Relaxed structures from a DFT study of C on Si's site next to interstitial O in SiC (P63mc); 4H polytype

They can include metastable forms, forms that only their symmetry keeps from distorting, and reference structures, such as a clean host or a free molecule. Many lattices were held, and may come from another functional. Learned potentials proposed many of the starting structures, and made any amorphous part.

A supercell with the defect (49 C, 1 O and 47 Si atoms), relaxed in r2SCAN:
97
Lattice="9.2337 5.3311 0 -9.2337 5.3311 0 0 5.3311 10.0772" pbc="T T T"
Si 4.614 2.722 0.008
Si 3.11 5.318 0.004
Si 1.542 7.995 0.003
Si 4.64 7.962 0.009
Si -1.554 8.061 0.002
Si -1.619 2.663 0.103
C 6.096 5.33 0.139
Si -0.054 10.636 0.098
C 6.108 5.321 1.777
C 1.531 2.651 1.884
C -6.157 5.327 1.888
C -3.083 5.335 1.882
C -0.002 5.329 1.881
C 3.076 5.328 1.887
C -4.63 7.997 1.891
C -1.54 8.007 1.884
C 1.55 7.996 1.893
C 4.615 7.994 1.892
C -1.547 2.681 1.956
C 0.045 10.644 1.972
Si -4.623 4.438 2.504
Si 1.549 4.429 2.491
Si 4.608 4.438 2.512
Si -1.544 4.453 2.524
Si -6.159 7.1 2.52
Si -3.084 7.117 2.499
Si 0.006 7.117 2.498
Si 3.079 7.1 2.524
Si 6.141 7.095 2.516
Si -1.548 9.79 2.491
Si 0.004 1.771 2.55
Si 1.562 9.762 2.56
C -1.537 4.448 4.396
C 1.575 4.42 4.365
C -6.151 7.098 4.419
C -3.08 7.111 4.385
C 0.008 7.114 4.383
C 3.083 7.103 4.423
C 6.153 7.096 4.415
C -4.606 9.77 4.412
C -1.55 9.795 4.39
C 1.555 9.768 4.449
C 4.605 9.76 4.388
C 0.002 12.445 4.44
Si 0.047 5.311 4.936
Si -3.103 5.323 4.966
Si 3.087 5.325 5.035
Si -7.686 7.995 5.042
Si -4.614 7.99 5.04
Si -1.541 8.019 4.974
Si 1.543 7.992 5.046
Si 4.621 7.997 5.047
Si 7.689 8.007 5.045
Si -3.079 10.662 5.047
Si 0.002 10.663 5.044
Si 3.09 10.66 5.058
C 0.07 5.302 6.764
C 6.135 10.668 6.823
C -4.61 7.986 6.941
C -1.543 8.008 6.868
C 1.535 7.992 6.934
C 4.631 8.016 6.946
C -6.147 10.66 6.931
C -3.074 10.664 6.933
C -0.004 10.659 6.939
C 1.546 13.327 6.93
C -1.55 13.353 6.947
C 3.1 10.666 6.953
Si -1.508 6.19 7.163
Si 1.526 6.208 7.54
Si 0.008 14.237 7.546
Si -6.149 8.88 7.562
Si -3.077 8.883 7.557
Si -0.013 8.87 7.557
Si 3.074 8.886 7.568
Si 6.16 8.956 7.592
Si 4.665 11.536 7.591
Si -4.614 11.565 7.561
Si -1.543 11.569 7.562
Si 1.547 11.55 7.562
O -1.249 5.794 8.699
C 1.479 6.198 9.454
C -0.059 8.836 9.461
C -6.14 8.863 9.456
C -3.089 8.9 9.456
C 3.049 8.88 9.459
C 6.14 9.101 9.543
C 1.553 11.541 9.456
C 4.767 11.455 9.537
C -4.623 11.59 9.455
C -1.559 11.591 9.454
C 0.01 14.225 9.462
C 7.424 11.434 9.959
Si 1.512 7.974 10.073
Si -6.172 10.662 10.075
Si -3.09 10.683 10.071
Si -0.016 10.657 10.071

A supercell with the defect (49 C, 1 O and 47 Si atoms), relaxed in HSE06:
97
Lattice="9.2337 5.3311 0 -9.2337 5.3311 0 0 5.3311 10.0772" pbc="T T T"
Si 4.615 2.724 0.008
Si 3.114 5.318 0.004
Si 1.542 7.995 0.003
Si 4.642 7.959 0.008
Si -1.556 8.064 0.001
Si -1.618 2.659 0.102
C 6.095 5.326 0.135
Si -0.053 10.635 0.106
C 6.108 5.32 1.766
C 1.531 2.651 1.885
C -6.157 5.327 1.888
C -3.083 5.334 1.882
C -0.002 5.329 1.881
C 3.077 5.328 1.887
C -4.63 7.997 1.892
C -1.54 8.007 1.884
C 1.55 7.995 1.894
C 4.615 7.993 1.892
C -1.547 2.679 1.955
C 0.046 10.643 1.976
Si -4.623 4.438 2.503
Si 1.549 4.429 2.49
Si 4.61 4.438 2.511
Si -1.543 4.452 2.523
Si -6.159 7.1 2.521
Si -3.084 7.117 2.499
Si 0.006 7.117 2.498
Si 3.079 7.1 2.524
Si 6.141 7.092 2.513
Si -1.551 9.79 2.489
Si 0.004 1.771 2.551
Si 1.563 9.761 2.562
C -1.537 4.448 4.396
C 1.575 4.42 4.365
C -6.151 7.098 4.419
C -3.081 7.111 4.385
C 0.008 7.114 4.383
C 3.083 7.103 4.424
C 6.153 7.095 4.415
C -4.605 9.77 4.412
C -1.551 9.795 4.389
C 4.603 9.759 4.387
C 0.001 12.445 4.442
C 1.555 9.768 4.452
Si 0.047 5.311 4.935
Si -3.104 5.323 4.963
Si 3.087 5.325 5.035
Si -7.686 7.995 5.042
Si -4.614 7.99 5.04
Si -1.541 8.02 4.973
Si 1.543 7.991 5.047
Si 4.621 7.996 5.047
Si 7.688 8.007 5.045
Si -3.079 10.662 5.048
Si 0.001 10.663 5.044
Si 3.09 10.66 5.059
C 0.069 5.303 6.763
C 6.133 10.668 6.818
C -4.61 7.986 6.943
C -1.543 8.01 6.867
C 1.535 7.992 6.935
C 4.631 8.017 6.948
C -6.148 10.661 6.932
C -3.075 10.664 6.935
C -0.004 10.66 6.94
C 1.545 13.328 6.931
C -1.551 13.354 6.949
C 3.1 10.667 6.955
Si -1.509 6.19 7.16
Si 1.525 6.208 7.541
Si 0.007 14.24 7.548
Si -6.149 8.881 7.563
Si -3.077 8.883 7.557
Si -0.013 8.871 7.557
Si 3.074 8.886 7.568
Si 6.16 8.959 7.594
Si 4.666 11.535 7.592
Si -4.614 11.566 7.562
Si -1.543 11.57 7.563
Si 1.547 11.552 7.562
O -1.262 5.79 8.696
C 1.477 6.198 9.455
C -0.06 8.837 9.461
C -6.138 8.862 9.456
C -3.087 8.899 9.456
C 3.049 8.88 9.459
C 6.139 9.112 9.548
C 4.778 11.448 9.541
C 1.555 11.542 9.457
C -4.623 11.591 9.456
C -1.559 11.593 9.455
C 0.01 14.226 9.463
C 7.426 11.426 9.95
Si 1.512 7.975 10.073
Si -6.172 10.662 10.075
Si -3.089 10.683 10.07
Si -0.016 10.658 10.07

A supercell with the defect (49 C, 1 O and 47 Si atoms), relaxed in PBEsol:
97
Lattice="9.2337 5.3311 0 -9.2337 5.3311 0 0 5.3311 10.0772" pbc="T T T"
Si 4.616 2.725 0.008
Si 3.113 5.319 0.002
Si 1.542 7.994 0.004
Si 4.642 7.956 0.007
Si -1.557 8.066 0
Si -1.619 2.656 0.099
C 6.089 5.325 0.134
Si -0.05 10.635 0.105
C 6.106 5.319 1.759
C 1.531 2.65 1.884
C -6.157 5.327 1.887
C -3.083 5.334 1.882
C -0.002 5.329 1.881
C 3.077 5.328 1.886
C -4.631 7.997 1.892
C -1.54 8.008 1.884
C 1.551 7.995 1.895
C 4.616 7.992 1.892
C -1.547 2.677 1.955
C 0.048 10.644 1.978
Si -4.623 4.437 2.502
Si 1.55 4.428 2.489
Si 4.61 4.438 2.513
Si -1.543 4.452 2.523
Si -6.16 7.099 2.521
Si -3.084 7.117 2.498
Si 0.005 7.117 2.497
Si 3.08 7.1 2.525
Si 6.141 7.09 2.512
Si -1.553 9.793 2.486
Si 0.004 1.771 2.551
Si 1.565 9.76 2.564
C -1.537 4.448 4.397
C 1.578 4.419 4.363
C -6.151 7.098 4.419
C -3.08 7.112 4.385
C 0.008 7.115 4.384
C 3.084 7.103 4.425
C 6.153 7.095 4.414
C -4.604 9.77 4.412
C -1.551 9.797 4.386
C 4.602 9.759 4.386
C 0.001 12.446 4.442
C 1.556 9.768 4.454
Si 0.048 5.311 4.932
Si -3.104 5.323 4.961
Si 3.087 5.325 5.036
Si -7.686 7.995 5.043
Si -4.614 7.99 5.042
Si -1.541 8.021 4.971
Si 1.544 7.991 5.048
Si 4.622 7.997 5.048
Si 7.687 8.008 5.047
Si -3.079 10.663 5.049
Si 0.002 10.663 5.043
Si 3.091 10.66 5.062
C 0.073 5.302 6.763
C 6.129 10.668 6.819
C -4.61 7.986 6.944
C -1.543 8.015 6.869
C 1.536 7.992 6.936
C 4.633 8.018 6.948
C -6.147 10.661 6.932
C -3.074 10.665 6.935
C -0.004 10.66 6.94
C 1.545 13.328 6.931
C 3.101 10.668 6.957
C -1.552 13.355 6.95
Si -1.509 6.193 7.149
Si 1.525 6.208 7.542
Si -6.149 8.881 7.563
Si -3.078 8.885 7.558
Si -0.012 8.873 7.558
Si 3.074 8.886 7.568
Si 6.16 8.961 7.599
Si 4.665 11.536 7.596
Si -4.614 11.567 7.562
Si -1.543 11.571 7.563
Si 1.546 11.552 7.562
Si 0.007 14.241 7.55
O -1.257 5.771 8.697
C 1.478 6.196 9.454
C -0.061 8.835 9.46
C -6.138 8.861 9.457
C -3.088 8.901 9.455
C 3.048 8.88 9.459
C 4.782 11.444 9.543
C 1.554 11.54 9.457
C -4.624 11.593 9.456
C -1.56 11.595 9.455
C 0.012 14.225 9.464
C 6.136 9.12 9.551
C 7.415 11.423 9.95
Si 1.512 7.974 10.072
Si -6.172 10.662 10.074
Si -3.09 10.683 10.07
Si -0.017 10.657 10.069

A supercell with the defect (49 C, 1 O and 47 Si atoms), relaxed in RPBE:
97
Lattice="9.2337 5.3311 0 -9.2337 5.3311 0 0 5.3311 10.0772" pbc="T T T"
Si 4.616 2.723 0.007
Si 3.112 5.319 0.002
Si 1.542 7.994 0.004
Si 4.641 7.958 0.007
Si -1.557 8.063 -0.001
Si -1.618 2.66 0.102
C 6.09 5.326 0.136
Si -0.049 10.635 0.106
C 6.105 5.319 1.768
C 1.531 2.65 1.884
C -6.157 5.327 1.887
C -3.083 5.335 1.881
C -0.002 5.329 1.881
C 3.077 5.328 1.886
C -4.631 7.997 1.891
C -1.54 8.008 1.883
C 1.551 7.995 1.894
C 4.615 7.992 1.892
C -1.546 2.679 1.959
C 0.048 10.644 1.978
Si -4.623 4.437 2.502
Si 1.549 4.428 2.489
Si 4.609 4.438 2.515
Si -1.544 4.454 2.524
Si -6.16 7.099 2.521
Si -3.084 7.117 2.498
Si 0.005 7.117 2.496
Si 3.08 7.1 2.525
Si 6.141 7.091 2.515
Si -1.552 9.793 2.488
Si 0.004 1.772 2.552
Si 1.565 9.76 2.564
C -1.538 4.448 4.397
C 1.578 4.419 4.362
C -6.151 7.098 4.419
C -3.081 7.112 4.385
C 0.008 7.115 4.383
C 3.083 7.102 4.424
C 6.153 7.095 4.415
C -4.605 9.77 4.413
C -1.55 9.798 4.387
C 4.602 9.758 4.386
C 0.001 12.446 4.443
C 1.556 9.768 4.453
Si 0.049 5.311 4.93
Si -3.105 5.323 4.962
Si 3.087 5.325 5.036
Si -7.686 7.995 5.043
Si -4.614 7.989 5.041
Si -1.541 8.022 4.971
Si 1.543 7.991 5.048
Si 4.621 7.996 5.048
Si 7.688 8.007 5.047
Si -3.079 10.662 5.049
Si 0.002 10.663 5.044
Si 3.091 10.66 5.061
C 0.075 5.301 6.761
C 6.129 10.668 6.82
C -4.61 7.985 6.943
C -1.543 8.016 6.866
C 1.535 7.992 6.936
C 4.632 8.017 6.948
C -6.147 10.661 6.932
C -3.074 10.665 6.935
C -0.004 10.66 6.94
C 1.545 13.328 6.931
C -1.552 13.355 6.95
C 3.1 10.667 6.956
Si -1.509 6.194 7.144
Si 1.526 6.208 7.542
Si 0.008 14.24 7.549
Si -6.149 8.881 7.563
Si -3.078 8.884 7.557
Si -0.012 8.872 7.558
Si 3.074 8.886 7.568
Si 6.159 8.958 7.597
Si 4.663 11.536 7.595
Si -4.613 11.566 7.562
Si -1.543 11.57 7.563
Si 1.546 11.551 7.562
O -1.249 5.786 8.695
C 1.48 6.196 9.454
C -0.061 8.835 9.46
C -6.138 8.861 9.456
C -3.088 8.9 9.454
C 3.048 8.88 9.459
C 6.137 9.112 9.547
C 4.776 11.448 9.54
C 1.554 11.54 9.457
C -4.623 11.591 9.456
C -1.559 11.593 9.455
C 0.012 14.224 9.463
C 7.419 11.43 9.959
Si 1.512 7.973 10.072
Si -6.171 10.662 10.074
Si -3.089 10.683 10.069
Si -0.017 10.656 10.069
